Relaxed surfaces of Si17Mn8Ca7O48 (P1)

Miller indices refer to the conventional cell with roughly a = 9.9 Å, b = 10.6 Å, c = 10.6 Å, alpha = 60.3°, beta = 105.4°, gamma = 97.9°. A slab's termination, or an adsorbate's site, needn't be the most stable one. Unless it was free, the lattice is the bulk crystal's, which may come from another functional.

A (110) slab (14 Ca, 16 Mn, 96 O and 34 Si atoms, net moment 20 μB), relaxed in r2SCAN+U with the first 63 atoms held:
160
Lattice="10.6301 0 0 2.7194 13.3071 0 0 0 28.0898" pbc="T T F"
O 4.899 4.809 11.724
O 7.548 4.912 11.705
O 3.618 11.467 11.686
O 6.314 11.689 11.68
Ca 6.882 2.57 11.845
O 10.344 4.774 11.874
O 8.941 11.506 11.892
Ca 5.353 9.285 12.141
Ca 10.704 9.289 12.066
Mn 1.218 2.39 12.157
O 11.491 7.127 12.409
O 7.56 0.424 12.543
Si 3.413 4.797 12.488
O 6.217 7.069 12.535
O 2.105 0.408 12.555
Si 8.891 4.708 12.687
Si 12.888 11.369 12.66
O 2.954 3.304 12.846
Si 7.539 11.374 12.784
Ca 4.03 1.398 13.21
O 8.669 3.223 13.228
O 7.31 9.881 13.238
O 12.643 9.883 13.162
Mn 2.722 7.869 13.294
Mn 9.392 1.251 13.374
Mn 8.044 7.882 13.372
O 3.473 5.81 13.732
O 8.883 5.887 13.79
O 12.874 12.536 13.765
O 7.535 12.544 13.96
O 5.957 2.121 14.13
O 0.609 2.02 14.192
O 4.556 8.578 14.19
O 9.893 8.738 14.158
O 4.742 11.18 14.341
Mn 6.815 0.082 14.529
Mn 5.374 6.662 14.596
Mn 10.701 6.711 14.55
Mn 4.126 13.153 14.624
O 10.135 11.383 14.744
O 6.175 4.737 14.796
O 11.442 4.707 14.785
Si 4.601 9.846 15.19
Si 5.954 3.243 15.275
Si 11.223 3.212 15.272
O 1.902 7.564 15.301
Si 9.893 9.893 15.284
O 3.352 0.858 15.414
O 8.536 0.874 15.425
O 7.225 7.554 15.422
Si 6.875 12.525 15.717
Ca 2.666 5.433 15.927
Ca 8.06 5.422 15.929
Ca 12.068 11.987 15.936
O 3.174 9.877 16.077
O 4.523 3.14 16.161
O 9.842 3.127 16.197
O 8.527 9.786 16.192
O 1.89 2.956 16.321
O 11.205 9.663 16.305
O 7.18 2.967 16.385
Si 1.958 8.755 16.381
O 5.742 9.533 16.375
O 2.153 1.44 7.503
O 7.442 1.69 7.512
Mn 1.826 5.922 7.633
O 6.231 8.198 7.588
O 10.953 8.377 7.846
O 7.294 4.44 7.934
O 2.498 4.141 7.954
Mn 5.623 13.014 7.989
Mn 6.953 6.376 8.095
O 6.217 10.998 8.08
O 11.448 11.15 8.146
Mn 10.805 13.251 8.128
Si 10.353 6.88 8.381
Si 2.1 2.656 8.511
Si 7.35 2.944 8.484
Si 5.964 9.454 8.505
Si 11.178 9.702 8.743
O 4.68 0.395 8.769
O 3.126 7.029 8.797
O 8.781 7.368 8.834
O 9.878 0.47 8.978
O 4.453 9.418 9.237
O 0.671 2.75 9.343
O 5.915 2.815 9.427
Ca 4.173 4.897 9.413
Ca 2.755 11.74 9.41
Ca 7.933 11.713 9.591
Si 4.745 1.662 9.748
O 3.332 2.539 9.673
O 8.553 2.717 9.672
Si 3.266 8.333 9.746
O 12.512 9.35 9.694
O 9.771 9.713 9.684
Si 9.977 1.857 9.795
O 7.135 9.334 9.796
O 6.005 6.242 9.941
O 11.012 6.527 9.902
O 4.739 12.85 9.907
Si 8.569 8.548 9.97
O 9.901 12.859 9.96
O 5.034 1.272 11.278
O 2.312 5.241 11.286
O 3.577 8.081 11.294
O 10.207 1.558 11.379
Si 11.417 5.922 11.359
O 8.831 8.075 11.443
Si 6.217 5.865 11.474
Si 4.886 12.546 11.455
Si 10.217 12.536 11.474
O 11.615 11.624 11.568
O 8.31 13.194 16.409
Si 3.279 2.076 16.513
Si 8.576 2.064 16.51
O 9.965 6.5 16.545
Si 7.232 8.779 16.476
O 3.347 13.106 16.547
O 4.553 6.508 16.568
O 2.273 8.355 17.897
O 10.135 12.074 17.915
O 3.511 1.688 18.018
O 8.863 1.695 18.022
O 7.569 8.423 18.011
Si 8.677 12.864 18.009
Si 10.198 6.14 18.083
Si 4.853 6.165 18.101
Si 3.456 12.789 18.124
O 11.599 5.204 18.232
O 6.276 5.261 18.181
Ca 4.318 9.473 18.283
Mn 9.448 9.282 18.43
O 4.749 11.788 18.422
O 12.732 11.818 18.394
Ca 10.777 2.87 18.492
Ca 5.371 3.013 18.521
O 3.672 5.024 18.519
O 8.96 5.065 18.475
O 7.551 11.829 18.579
O 6.109 0.927 18.815
O 0.811 0.794 19.038
O 10.205 7.433 19.025
O 4.909 7.434 19.07
Si 11.236 11.773 19.175
Si 2.224 4.962 19.415
Si 7.516 5.064 19.368
Si 6.122 11.68 19.448
O 10.92 10.218 19.541
Mn 7.84 1.449 19.797
O 2.007 3.405 19.799
O 7.27 3.523 19.814
Mn 2.6 1.354 19.879
Mn 6.692 8.113 19.885
O 6.003 10.108 19.853
Ca 12.051 8.136 19.961
O 7.426 6.303 20.341
O 11.118 12.911 20.267
O 2.13 6.133 20.449
O 6.004 12.9 20.457

A (110) slab (14 Ca, 16 Mn, 96 O and 34 Si atoms, net moment 20 μB), relaxed in r2SCAN+U with the first 65 atoms held:
160
Lattice="10.6301 0 0 2.7194 13.3071 0 0 0 28.0895" pbc="T T F"
Si 6.213 5.863 11.642
Si 4.892 12.548 11.625
Si 10.218 12.533 11.643
O 11.603 11.616 11.756
O 6.314 11.689 11.849
O 4.899 4.809 11.893
O 7.548 4.912 11.875
O 3.618 11.467 11.856
Ca 6.882 2.57 12.014
O 10.344 4.774 12.044
O 8.941 11.506 12.061
Ca 10.704 9.289 12.236
Mn 1.218 2.39 12.327
Ca 5.353 9.285 12.311
O 11.491 7.127 12.578
O 2.105 0.408 12.725
O 7.56 0.424 12.712
Si 3.413 4.797 12.658
O 6.217 7.069 12.704
Si 12.888 11.369 12.829
Si 8.891 4.708 12.857
O 2.954 3.304 13.016
Si 7.539 11.374 12.954
O 12.643 9.883 13.332
Ca 4.03 1.398 13.38
O 8.669 3.223 13.397
O 7.31 9.881 13.407
Mn 9.392 1.251 13.543
Mn 2.722 7.869 13.463
Mn 8.044 7.882 13.542
O 3.473 5.81 13.902
O 12.874 12.536 13.934
O 8.883 5.887 13.96
O 7.535 12.544 14.13
O 5.957 2.121 14.299
O 9.893 8.738 14.328
O 0.609 2.02 14.361
O 4.556 8.578 14.359
O 4.742 11.18 14.511
Mn 6.815 0.082 14.699
Mn 10.701 6.711 14.72
Mn 5.374 6.662 14.766
Mn 4.126 13.153 14.794
O 10.135 11.383 14.914
O 6.175 4.737 14.966
O 11.442 4.707 14.954
Si 5.954 3.243 15.445
Si 11.223 3.212 15.441
Si 4.601 9.846 15.36
O 1.902 7.564 15.47
Si 9.893 9.893 15.453
O 3.352 0.858 15.583
O 8.536 0.874 15.595
O 7.225 7.554 15.592
Si 6.875 12.525 15.887
Ca 2.666 5.433 16.097
Ca 8.06 5.422 16.099
Ca 12.068 11.987 16.105
O 3.174 9.877 16.247
O 4.523 3.14 16.331
O 9.842 3.127 16.367
O 8.527 9.786 16.362
O 1.89 2.956 16.491
O 11.205 9.663 16.475
O 7.18 2.967 16.555
O 10.583 5.868 7.527
O 2.157 1.436 7.677
O 7.426 1.687 7.687
Mn 1.923 5.908 7.693
O 6.229 8.203 7.769
O 2.563 4.121 8.125
O 7.229 4.435 8.107
O 10.974 8.349 8.073
Mn 6.931 6.369 8.247
O 6.215 11.001 8.249
Mn 5.626 13.016 8.151
O 11.454 11.133 8.314
Mn 10.808 13.256 8.298
Si 10.307 6.936 8.637
Si 2.116 2.656 8.683
Si 7.338 2.943 8.656
Si 5.951 9.462 8.677
O 4.683 0.394 8.935
Si 11.183 9.699 8.936
O 3.124 7.038 8.955
O 8.754 7.38 9.029
O 9.881 0.474 9.146
O 4.437 9.43 9.402
O 0.684 2.753 9.513
O 5.918 2.8 9.624
Ca 4.188 4.881 9.579
Ca 2.766 11.745 9.573
O 8.56 2.729 9.827
Ca 7.926 11.727 9.767
Si 4.744 1.649 9.93
O 3.33 2.519 9.868
Si 3.263 8.331 9.916
O 12.504 9.351 9.899
O 9.756 9.718 9.851
Si 9.983 1.869 9.956
O 7.111 9.346 9.985
O 6.006 6.249 10.112
O 11.016 6.502 10.061
O 4.746 12.847 10.077
O 9.909 12.848 10.126
Si 8.543 8.57 10.158
O 5.039 1.24 11.454
O 10.204 1.568 11.544
O 2.313 5.242 11.456
Si 11.42 5.917 11.531
O 3.585 8.072 11.461
O 8.831 8.081 11.618
O 5.753 9.528 16.533
Si 1.965 8.75 16.569
Si 7.237 8.775 16.643
O 8.314 13.183 16.582
Si 3.278 2.077 16.684
Si 8.577 2.065 16.682
O 4.548 6.538 16.745
O 9.944 6.54 16.709
O 3.348 13.1 16.717
O 2.284 8.358 18.084
O 10.123 12.043 18.103
O 3.51 1.677 18.185
O 8.874 1.698 18.193
Si 10.194 6.136 18.236
O 7.564 8.431 18.184
Si 8.675 12.859 18.184
O 6.279 5.278 18.343
Si 4.841 6.163 18.275
Si 3.456 12.792 18.295
O 11.582 5.213 18.38
Ca 4.35 9.477 18.445
O 8.943 5.079 18.629
Mn 9.447 9.29 18.58
O 4.747 11.787 18.598
O 12.73 11.819 18.563
Ca 10.811 2.893 18.652
Ca 5.352 3.024 18.7
O 3.682 5.019 18.691
O 7.546 11.83 18.758
O 6.114 0.927 18.979
O 0.811 0.797 19.208
O 10.207 7.429 19.197
O 4.89 7.43 19.262
Si 11.242 11.758 19.351
Si 7.51 5.069 19.529
Si 6.117 11.688 19.628
Si 2.224 5.038 19.703
O 10.953 10.189 19.712
Mn 7.846 1.446 19.954
O 2.011 3.418 19.979
O 7.264 3.529 19.98
O 6.001 10.113 20.034
Mn 2.595 1.375 20.052
Mn 6.689 8.11 20.055
Ca 12.045 8.118 20.068
O 11.11 12.894 20.442
O 7.424 6.304 20.514
O 5.995 12.911 20.632

A (1-10) slab (14 Ca, 16 Mn, 96 O and 34 Si atoms, net moment 20 μB), relaxed in r2SCAN+U with the first 63 atoms held:
160
Lattice="10.6301 0 0 -2.5439 13.2499 0 0 0 28.0516" pbc="T T F"
O 7.801 1.988 11.564
O 2.355 2.137 11.605
O -1.55 8.592 11.641
O 3.757 8.799 11.611
O 5.004 2.151 11.708
O 6.453 8.797 11.833
O 1.112 8.893 11.764
Ca 1.577 4.532 11.961
Ca 2.972 11.16 12.049
O -0.216 2.55 12.066
Ca 8.208 11.161 12.06
O 0.929 0.09 12.525
Si 7.015 4.729 12.507
O 6.339 0.029 12.599
O 7.675 6.484 12.596
O 2.384 6.679 12.596
Si 3.669 2.345 12.668
Si 8.894 2.441 12.709
Si -0.272 8.969 12.684
Si 5.031 8.986 12.7
O 3.499 3.868 13.119
O -0.534 10.467 13.126
O 8.478 3.977 13.173
Mn 4.266 5.796 13.178
O 4.884 10.487 13.183
Mn 0.286 12.442 13.341
Mn -0.956 5.882 13.417
Mn 5.613 12.486 13.393
O 3.673 1.236 13.83
O 4.964 7.841 13.823
O -0.211 7.853 13.839
O 8.947 1.36 13.893
O 0.764 4.955 14.173
O 6.211 4.967 14.158
O 2.138 11.581 14.2
O 7.444 11.702 14.215
Mn 0.178 0.445 14.6
Mn 5.5 0.367 14.609
Mn 1.621 6.989 14.632
O 1.047 2.339 14.832
O 6.332 2.335 14.841
Ca 6.889 7.147 14.785
O 7.825 9.115 14.822
O 2.398 8.964 14.908
Si 0.808 3.825 15.318
Si 6.131 3.817 15.334
O -0.532 12.772 15.272
O 3.467 6.141 15.367
Si 2.14 10.483 15.386
Si 7.5 10.576 15.362
O 4.805 12.797 15.433
O 8.816 6.199 15.471
Mn 4.077 8.159 15.819
Ca -0.889 8.464 16.011
Ca 2.809 1.541 16.061
Ca 8.16 1.616 16.068
O 0.654 10.551 16.139
O -0.591 3.912 16.226
O 4.749 3.976 16.218
O 6.118 10.615 16.272
O 2.07 4.093 16.394
O 7.382 4.129 16.408
O 3.439 10.723 16.4
O 7.667 5.309 7.577
O 2.228 5.503 7.585
O -1.814 11.88 7.576
O 3.61 12.024 7.57
Ca 1.363 0.686 8
Mn 3.012 7.25 8.021
Mn 6.917 0.531 8.062
O 2.382 2.769 8.125
Mn 8.288 7.121 8.093
O 3.651 9.262 8.146
O 7.619 2.538 8.215
O -1.684 9.153 8.221
Si 7.488 4.129 8.614
Si 2.203 4.297 8.606
Si -1.864 10.713 8.615
Si 3.478 10.812 8.578
O 4.814 6.571 8.688
O 6.144 13.16 8.907
O 3.214 0.006 9.01
O -0.59 6.547 8.973
Ca 4.145 2.072 9.446
O 6.024 4.254 9.414
Ca 0.18 8.588 9.475
O 2.049 10.89 9.47
Mn 9.082 1.861 9.61
O 0.862 4.354 9.618
Ca 5.403 8.529 9.564
O 7.377 10.803 9.593
O 8.837 4.192 9.682
O 3.472 4.445 9.749
Si 4.868 5.397 9.794
O -0.578 10.942 9.761
O 4.737 10.972 9.751
O 6.081 0.746 9.95
Si -0.51 5.248 9.898
Si 0.794 11.93 9.889
Si 6.137 11.892 9.893
O 0.389 1.135 10.023
O 7.387 7.343 9.966
O 2.153 7.446 9.954
O 4.937 6.091 11.247
O 1.076 12.235 11.441
O 6.347 12.292 11.432
Si 6.321 1.175 11.458
Si 0.874 1.365 11.53
O -0.363 5.63 11.463
Si 7.676 7.707 11.466
Si 2.393 7.832 11.468
Si 3.452 5.017 16.509
Si 8.818 5.011 16.543
O -1.92 10.861 16.506
Si 4.808 11.612 16.521
Si -0.468 11.72 16.488
O 0.852 7.093 16.602
O 4.809 0.533 16.656
O 10.104 0.589 16.68
O 5.766 7.509 16.722
O -0.194 12.432 17.873
O 3.69 5.404 18.035
O 5.119 12.069 18.036
O 9.059 5.364 18.071
Si 1.01 7.538 18.135
Si 5.013 0.933 18.169
Si 10.353 0.964 18.218
Si 6.17 7.75 18.264
O 2.381 8.488 18.258
O 7.624 8.583 18.306
O 6.419 1.821 18.36
O 1.099 1.93 18.35
O -0.334 8.494 18.393
Ca 7.183 10.959 18.421
Ca 0.422 4.252 18.501
Ca 5.645 4.286 18.503
O 3.808 1.981 18.584
O 9.094 2.049 18.577
O 5.05 8.846 18.85
O 1.063 6.294 19.147
O 6.3 6.369 19.073
O 2.57 12.847 19.192
O 7.832 12.967 19.218
Si -1.663 8.696 19.395
Si 3.504 8.757 19.444
Si 2.374 2.07 19.505
Si 7.694 2.164 19.488
Si 1.831 11.36 19.576
O -1.736 10.262 19.79
O 3.206 10.42 19.833
Mn -0.888 12.237 19.832
O 2.239 3.632 19.917
O 7.436 3.706 19.86
Mn 2.842 5.746 19.936
Mn 8.116 5.754 19.874
Mn 4.597 12.526 19.868
O 8.827 7.511 20.431
O 2.306 0.818 20.46
O 3.381 7.614 20.525
O 7.603 1.008 20.573

A (010) slab (14 Ca, 16 Mn, 96 O and 34 Si atoms, net moment 20 μB), relaxed in r2SCAN+U with the first 89 atoms held:
160
Lattice="9.944 0 0 2.8685 10.2357 0 0 0 33.3363" pbc="T T F"
O 9.861 6.175 11.93
O 1.765 1.923 12.037
O 4.597 3.358 11.977
Si 1.194 3.603 11.994
O 7.53 4.162 12.031
O 6.014 8.449 11.981
O 8.91 9.276 11.975
O 8.815 0.867 12.081
O 3.148 6.706 12.152
Ca 12.376 8.902 12.524
O 3.934 0.828 13.336
Si 2.407 1.311 13.437
Si 8.203 1.291 13.501
O 6.651 1.726 13.486
Mn 6.031 3.82 13.51
O 5.4 5.893 13.467
Si 3.856 6.331 13.533
Si 9.536 6.413 13.466
Mn 7.406 8.962 13.462
O 8.001 6.891 13.619
O 4.36 10.224 13.825
O 10.534 7.615 14.085
O 9.103 2.458 14.231
O 2.988 5.187 14.359
O 3.644 7.755 14.443
O 11.238 10.117 14.398
O 9.799 5.155 14.538
O 2.251 2.49 14.576
Si 4.545 9.045 15.004
Si 8.942 3.851 15.127
Si 10.283 8.949 15.08
O 8.751 9.436 15.123
Mn 5.284 1.27 15.17
O 4.694 3.323 15.192
Si 3.138 3.751 15.209
O 7.388 4.289 15.218
Mn 6.717 6.4 15.238
O 6.062 8.558 15.202
Ca 11.576 6.26 16.079
O 3.869 9.711 16.295
Mn 10.319 1.455 16.429
O 9.605 3.398 16.526
O 10.847 8.453 16.483
O 2.524 4.154 16.627
O 3.845 0.903 16.726
O 6.726 1.623 16.71
O 5.295 5.967 16.713
O 8.163 6.847 16.764
Ca 7.479 8.999 17.049
Ca 6.017 3.807 17.058
Ca 12.439 8.979 17.876
O 3.09 6.811 18.04
O 8.965 0.912 18.087
Si 3.188 1.315 18.111
Si 7.403 1.28 18.099
Mn 10.998 3.814 18.095
O 10.365 5.894 18.066
Si 4.634 6.382 18.092
Si 8.835 6.387 18.122
O 1.635 1.734 18.155
O 4.118 2.489 18.838
O 7.899 5.211 18.838
O 5.538 7.614 18.803
O 6.571 0.036 18.855
O 7.149 2.675 19.013
O 6.227 10.156 19.046
O 4.85 5.048 19.085
O 8.744 7.739 19.135
Mn 11.649 6.308 19.739
O 9.646 3.401 19.776
Si 8.095 3.821 19.784
Si 3.925 3.854 19.798
O 2.389 4.33 19.838
Si 5.373 8.96 19.793
O 3.769 9.326 19.841
O 11.223 8.504 19.911
Si 9.625 8.948 19.87
Mn 10.14 1.308 19.97
Ca 5.465 1.345 20.85
Ca 6.842 6.441 20.793
O 8.412 1.153 21.129
O 4.565 3.426 21.181
O 7.462 4.253 21.174
O 3.184 7.136 21.237
O 6.017 8.571 21.177
Si 2.613 8.816 21.194
O 8.95 9.375 21.23
O 10.235 6.08 21.281
O 1.699 1.683 21.351
O 5.133 6.014 7.512
O 3.791 0.454 7.587
O 8.061 6.418 7.56
O 7.012 2.122 7.658
Ca 6.61 4.383 7.713
Ca 7.124 8.555 7.953
Ca 1.165 3.744 8.688
O 8.915 0.55 8.866
Si 3.256 1.14 8.907
Si 7.444 1.246 8.903
O 1.729 1.653 8.933
O 10.388 5.813 8.937
Si 8.861 6.236 8.926
Si 4.537 6.414 8.918
O 3.035 6.953 9.032
Mn 12.387 8.87 9.073
O 6.446 0.008 9.528
O 5.547 7.642 9.544
O 4.163 2.428 9.552
O 7.994 4.951 9.638
O 8.58 7.689 9.753
O 4.772 5.053 9.892
O 6.317 10.147 10.049
O 7.397 2.373 10.158
Mn 10.218 1.12 10.502
Si 9.488 8.89 10.541
Si 3.993 3.753 10.568
O 2.37 4.11 10.588
O 11.033 8.428 10.558
Si 5.376 8.932 10.635
O 3.824 9.371 10.634
O 9.839 3.306 10.665
Si 8.215 3.669 10.717
Mn 11.58 6.32 10.757
Ca 5.429 1.244 11.584
Ca 6.88 6.344 11.699
Ca 10.913 3.886 21.776
O 5.369 6.02 22.515
Si 8.118 1.5 22.634
Si 3.821 6.456 22.583
O 3.892 0.892 22.714
Mn 5.97 3.944 22.728
Si 9.669 6.497 22.739
O 8.102 6.932 22.683
Si 2.338 1.361 22.805
O 6.558 1.918 22.804
Mn 7.464 9.041 22.756
O 2.938 5.118 22.879
O 9.073 2.763 23.066
O 10.462 7.773 23.424
O 1.581 0.161 23.716
O 8.358 0.253 23.71
O 2.147 2.795 23.695
O 9.853 5.133 23.696
O 3.675 7.63 23.729
Si 3.094 4.111 24.245
Mn 6.743 6.405 24.177
Mn 5.196 1.448 24.266
Si 8.892 3.877 24.33
O 7.395 4.528 24.322
O 6.131 8.333 24.31
Si 10.321 9.183 24.305
O 8.803 9.738 24.346
O 4.556 3.412 24.354
Si 4.623 8.87 24.42
O 2.684 5.15 25.393
Ca 9.75 0.752 25.518
Mn 2.405 7.202 25.516
O 9.34 3.014 25.578
O 11.114 8.86 25.661
O 3.888 8.999 25.824

A (011) slab (14 Ca, 16 Mn, 96 O and 34 Si atoms, net moment 20 μB), relaxed in r2SCAN+U with the first 83 atoms held:
160
Lattice="9.944 0 0 1.4198 10.5741 0 0 0 32.8388" pbc="T T F"
O 3.014 7.133 11.891
O 6.097 10.555 11.863
Si 8.752 6.837 12.172
O 8.076 8.288 12.229
Si 4.546 6.855 12.294
Mn 5.852 1.815 12.447
O 10.269 6.769 12.694
Ca 1.177 2.599 12.849
O 7.355 3.202 12.801
O 2.282 0.218 13.003
O 4.797 5.332 12.963
O 7.851 5.713 13.019
O 9.015 0.327 13.199
O 4.124 2.747 13.154
Ca 1.742 8.594 13.221
O 2.264 4.57 13.364
O 5.11 7.831 13.417
Ca 6.702 9.303 13.646
Si 3.799 4.201 13.704
Si 8.063 4.219 13.809
O 9.607 3.946 14.157
O 6.556 0.609 14.312
Si 8.161 0.387 14.608
Mn 0.98 5.736 14.589
Si 2.469 0.449 14.656
O 1.793 1.842 14.955
O 2.426 7.285 14.953
O 4.066 0.266 15.062
Ca 5.839 6.399 15.126
O 7.195 4.374 15.211
O 4.062 4.514 15.327
O 9.745 9.437 15.29
O 3.007 9.787 15.345
Si 5.401 1.535 15.424
O 8.804 1.399 15.628
O 7.297 8.377 15.613
O 9.502 6.806 15.693
Mn 10.238 2.961 15.982
Si 3.098 8.239 16.023
Si 8.841 8.21 16.012
O 1.651 4.678 16.415
O 4.628 7.948 16.423
Si 3.205 4.383 16.752
O 5.972 0.744 16.906
Si 7.345 4.405 16.879
Mn 5.912 9.607 16.888
O 8.901 4.179 17.243
O 6.731 5.837 17.228
Ca 9.63 0.016 17.292
O 2.162 8.282 17.398
O 3.366 2.917 17.523
O 6.458 3.233 17.665
Ca 10.224 6.042 17.743
O 9.057 8.416 17.662
O 3.078 0.262 17.846
O 0.914 1.908 17.792
O 3.868 5.377 17.836
Si 6.614 1.661 18.129
Si 2.466 1.706 18.178
Mn 5.261 6.947 18.248
O 8.141 1.335 18.499
O 6.596 8.718 18.658
Mn 9.491 3.148 19.019
Si 2.358 8.421 19.074
Si 8.132 8.449 19.053
O 3.909 8.206 19.435
O 1.725 9.843 19.384
O 5.698 1.346 19.47
Mn 4.582 4.334 19.479
O 0.989 4.662 19.471
O 1.412 7.184 19.691
O 2.632 1.792 19.846
O 8.325 6.94 19.767
Ca 5.19 10.137 19.979
O 8.052 4.321 20.105
O 5.842 5.974 20.087
O 8.772 9.441 20.106
Mn 8.744 0.408 20.39
Si 7.395 5.728 20.43
Si 1.666 5.702 20.454
O 10.089 2.087 20.796
O 3.228 5.509 20.768
Si 5.884 1.791 21.078
O 4.474 10.16 7.637
O 9.286 5.961 8.003
Mn 7.89 4.647 8.185
Ca 1.596 1.043 8.36
O 3.303 2.692 8.53
Ca 2.193 4.762 8.504
O 1.848 9.441 8.558
O 3.799 6.583 8.73
O 8.272 0.484 8.783
O 0.505 3.047 8.789
O 6.219 5.431 8.848
Si 5.358 9.706 8.826
O 5.932 8.157 8.887
O 9.269 8.446 9.139
Si 5.306 6.681 9.236
Si 10.365 9.691 9.19
O 6.677 10.548 9.188
Si 9.583 6.822 9.309
Mn 6.629 1.532 9.356
O 7.996 3.303 9.719
O 1.184 6.615 9.72
Mn 2.75 8.02 9.707
Si 3.69 2.885 10.076
Si 9.581 3.09 10.133
O 4.247 9.758 10.284
O 5.272 2.704 10.46
O 3.143 4.326 10.531
O 8.6 6.382 10.579
Mn 7.591 9.357 10.558
O 2.766 1.704 10.912
O 5.439 6.708 10.924
O 10.704 9.668 10.914
O 9.706 1.657 11.043
Ca 6.548 4.578 11.084
O 7.175 0.626 11.307
O 10.137 4.084 11.253
Si 3.158 0.246 11.525
Mn 1.694 5.475 11.504
Si 8.733 0.483 11.568
Si 1.645 1.683 21.179
O 5.168 3.231 21.184
Mn 4.584 7.263 21.282
O 7.397 1.696 21.637
O 1.955 0.133 21.656
Ca 9.608 8.066 21.707
O 6.015 8.706 21.687
O 10.723 5.937 21.818
O 5.037 0.628 21.865
Ca 8.689 3.546 22.147
O 7.532 5.914 22.107
O 10.97 9.778 22.316
O 2.004 2.681 22.457
O 3.194 8.187 22.718
Si 6.633 9.764 22.746
Ca 3.77 4.125 22.788
Si 2.585 9.764 22.825
O 8.256 9.439 23.043
O 5.015 6.098 23.153
Mn 8.276 0.505 23.442
Si 6.59 5.773 23.48
Si 0.94 5.901 23.481
O 9.61 2.022 23.552
O 6.792 4.109 23.756
O 10.338 4.401 23.79
O 2.529 5.932 23.826
Si 0.989 2.821 23.911
O 10.013 7.146 23.948
Si 3.66 7.232 24.153
O 5.984 9.887 24.18
O 2.833 10.338 24.261
O 4.636 2.705 24.388
Si 6.187 2.734 24.373
Mn 8.305 8.088 24.569
O 7.149 6.564 24.71
O 7.12 1.582 24.788
Ca 3.182 0.805 25.026
O 1.932 2.634 25.126
